Relaxed structures: P-3m1 Ag2F(10-10) on Pnma MoO3(100)

4 cells of Ag2F(10-10) on 5 of MoO3(100), with [2-423] along [02-1]; the film is strained by +4.7% and +1.2% in the plane and −3.3% along its normal. The learned potential PET-MAD placed the film on the substrate, for up to three pairs of terminations. DFT then relaxed up to 6 Å on each side of the interface, with the rest of the substrate held and the rest of the film rigid, and the same atoms of each slab alone.

The interface (40 Ag, 20 F, 30 Mo and 90 O atoms), relaxed in r2SCAN+rVV10:
180
Lattice="-7.3737 3.9015 0 -3.6869 -7.8029 0 0 0 46.08" pbc="T T F"
O -10.141 -3.789 6.697
O -6.455 -3.789 6.697
O -2.768 -3.789 6.697
O -6.455 0.112 6.697
O -2.768 0.112 6.697
Mo -10.141 -3.619 8.353
Mo -6.454 -3.619 8.353
Mo -2.768 -3.619 8.353
Mo -6.454 0.282 8.353
Mo -2.768 0.282 8.353
O -6.456 -5.787 8.57
O -2.769 -5.787 8.57
O -6.456 -1.886 8.57
O -2.769 -1.886 8.57
O -6.456 2.015 8.57
O -8.299 -3.917 8.894
O -4.612 -3.917 8.894
O -8.299 -0.015 8.894
O -4.612 -0.015 8.894
O -0.925 -0.015 8.894
O -10.143 -3.9 10.731
O -6.456 -3.9 10.731
O -2.77 -3.9 10.731
O -6.456 0.001 10.731
O -2.77 0.001 10.731
O -4.614 -5.923 11.031
O -8.301 -2.022 11.031
O -4.614 -2.022 11.031
O -8.3 1.88 11.031
O -4.614 1.88 11.031
Mo -8.297 -4.194 11.259
Mo -4.61 -4.194 11.259
Mo -8.297 -0.292 11.259
Mo -4.61 -0.292 11.259
Mo -0.923 -0.292 11.259
O -8.296 -4.035 12.924
O -4.609 -4.035 12.924
O -8.296 -0.134 12.924
O -4.609 -0.134 12.924
O -0.922 -0.134 12.924
O -6.452 -5.986 13.518
O -10.139 -2.085 13.518
O -6.452 -2.085 13.518
O -2.765 -2.085 13.518
O -6.452 1.817 13.518
Mo -6.452 -6.152 15.184
Mo -10.139 -2.25 15.184
Mo -6.452 -2.25 15.184
Mo -2.765 -2.25 15.184
Mo -6.452 1.651 15.184
O -10.139 -3.984 15.407
O -6.452 -3.984 15.407
O -2.765 -3.984 15.407
O -6.452 -0.082 15.407
O -2.765 -0.082 15.407
O -4.609 -5.853 15.715
O -8.296 -1.951 15.715
O -4.609 -1.951 15.715
O -0.922 -1.951 15.715
O -4.609 1.95 15.715
O -6.452 -5.852 17.535
O -2.765 -5.852 17.535
O -6.452 -1.95 17.535
O -2.765 -1.95 17.535
O -6.452 1.951 17.535
O -8.296 -3.819 17.843
O -4.609 -3.819 17.843
O -8.296 0.082 17.843
O -4.609 0.082 17.843
O -0.922 0.082 17.843
Mo -4.609 -5.553 18.066
Mo -8.296 -1.651 18.066
Mo -4.609 -1.651 18.066
Mo -0.922 -1.651 18.066
Mo -4.609 2.25 18.066
O -4.609 -5.718 19.732
O -8.296 -1.817 19.732
O -4.609 -1.817 19.732
O -0.922 -1.817 19.732
O -4.609 2.085 19.732
O -10.139 -3.767 20.327
O -6.452 -3.767 20.327
O -2.765 -3.767 20.327
O -6.452 0.134 20.327
O -2.765 0.134 20.327
Mo -10.149 -3.601 21.988
Mo -6.448 -3.597 21.989
Mo -2.771 -3.602 21.988
Mo -6.459 0.302 21.989
Mo -2.764 0.301 21.989
O -6.461 -5.771 22.205
O -2.766 -5.771 22.21
O -6.458 -1.864 22.21
O -2.777 -1.872 22.206
O -6.454 2.034 22.211
O -8.302 -3.886 22.549
O -4.611 -3.893 22.507
O -8.297 0.026 22.544
O -4.618 0.019 22.542
O -0.922 0.008 22.516
O -6.454 -3.934 24.294
O -2.78 -3.936 24.338
O -2.769 -0.051 24.287
O -10.146 -3.927 24.353
O -6.451 -0.008 24.373
O -4.627 -5.935 24.695
O -8.288 -1.968 24.651
O -4.633 -2.029 24.688
O -8.302 1.89 24.743
O -4.607 1.924 24.739
Mo -8.293 -4.112 24.823
Mo -4.598 -0.26 24.839
Mo -4.618 -4.145 24.888
Mo -8.308 -0.199 24.877
Mo -0.937 -0.206 24.901
O -8.237 -3.856 26.526
O -4.43 -0.094 26.518
O -4.653 -4.013 26.562
O -8.402 -0.154 26.598
O -1.057 -0.076 26.585
Ag -8.429 -2.11 28.203
Ag -2.116 -2.868 28.27
Ag -2.968 -0.015 28.302
Ag -7.636 -5.1 28.357
F -3.14 -5.03 28.846
F -4.229 -2.106 28.789
F -9.773 -4.067 28.892
F -5.274 0.822 28.924
Ag -5.257 -4.146 29.477
Ag -4.343 -6.978 29.586
Ag -6.184 -1.206 29.631
Ag -7.175 1.793 29.671
Ag -7.738 -3.367 30.59
Ag -2.251 -1.361 30.634
Ag -8.697 -0.45 30.552
Ag -3.115 1.523 30.656
F -3.411 -3.45 31.367
F -9.851 -2.471 31.405
F -4.332 -0.532 31.402
F -5.22 2.419 31.425
Ag -4.53 -5.443 32.129
Ag -5.462 -2.557 32.117
Ag -6.397 0.392 32.115
Ag -7.303 3.331 32.14
Ag -1.531 -2.765 33.026
Ag -7.978 -1.787 33.025
Ag -7.059 -4.709 33.058
Ag -2.444 0.173 33.071
F -2.685 -4.813 33.821
F -9.137 -3.838 33.821
F -3.607 -1.887 33.821
F -4.528 1.039 33.821
Ag -3.912 -6.815 34.653
Ag -4.833 -3.889 34.653
Ag -5.755 -0.963 34.653
Ag -6.677 1.963 34.653
Ag -6.477 -6.095 35.531
Ag -7.398 -3.169 35.531
Ag -1.868 -1.218 35.531
Ag -8.32 -0.243 35.531
F -8.389 -5.122 36.536
F -2.859 -3.172 36.536
F -9.311 -2.196 36.536
F -3.78 -0.246 36.536
Ag -4.179 -5.289 36.997
Ag -5.101 -2.362 36.997
Ag -6.022 0.564 36.997
Ag -6.944 3.49 36.997
Ag -6.472 -4.457 38.268
Ag -7.393 -1.531 38.268
Ag -1.863 0.42 38.268
Ag -8.315 1.395 38.268
Ag -3.966 -3.589 39.186
Ag -10.418 -2.614 39.186
Ag -4.888 -0.663 39.186
Ag -5.81 2.263 39.186
F -8.293 -3.507 39.353
F -2.762 -1.556 39.353
F -9.214 -0.581 39.353
F -3.684 1.37 39.353

The strained slab of P-3m1 Ag2F(10-10) alone (40 Ag and 20 F atoms), relaxed in r2SCAN+rVV10:
60
Lattice="-7.3737 3.9015 0 -3.6869 -7.8029 0 0 0 25.6" pbc="T T F"
F -3.698 -5.154 7.322
F -10.159 -4.184 7.317
F -4.632 -2.234 7.319
F -5.54 0.697 7.324
Ag -8.024 -5.076 7.494
Ag -2.495 -3.126 7.493
Ag -8.943 -2.161 7.493
Ag -3.412 -0.213 7.492
Ag -4.617 -7.123 8.392
Ag -5.538 -4.201 8.395
Ag -6.461 -1.27 8.395
Ag -7.381 1.651 8.392
Ag -7.82 -3.374 9.688
Ag -2.288 -1.424 9.688
Ag -8.747 -0.45 9.685
Ag -3.215 1.499 9.685
F -3.596 -3.526 10.131
F -10.049 -2.55 10.13
F -4.516 -0.599 10.133
F -5.438 2.327 10.132
Ag -4.602 -5.492 11.075
Ag -5.521 -2.565 11.078
Ag -6.444 0.36 11.074
Ag -7.364 3.287 11.078
Ag -7.079 -4.732 12.049
Ag -1.548 -2.781 12.049
Ag -8 -1.804 12.049
Ag -2.47 0.145 12.049
F -2.72 -4.849 12.777
F -9.172 -3.873 12.777
F -3.642 -1.923 12.777
F -4.564 1.003 12.777
Ag -3.947 -6.851 13.61
Ag -4.869 -3.925 13.61
Ag -5.79 -0.998 13.61
Ag -6.712 1.928 13.61
Ag -6.512 -6.13 14.487
Ag -7.434 -3.204 14.487
Ag -1.903 -1.254 14.487
Ag -8.355 -0.278 14.487
F -8.424 -5.158 15.493
F -2.894 -3.207 15.493
F -9.346 -2.232 15.493
F -3.816 -0.281 15.493
Ag -4.214 -5.324 15.953
Ag -5.136 -2.398 15.953
Ag -6.058 0.528 15.953
Ag -6.979 3.454 15.953
Ag -6.507 -4.492 17.224
Ag -7.429 -1.566 17.224
Ag -1.898 0.385 17.224
Ag -8.351 1.36 17.224
Ag -4.001 -3.625 18.143
Ag -10.453 -2.649 18.143
Ag -4.923 -0.698 18.143
Ag -5.845 2.228 18.143
F -8.328 -3.543 18.31
F -2.798 -1.592 18.31
F -9.25 -0.616 18.31
F -3.719 1.334 18.31
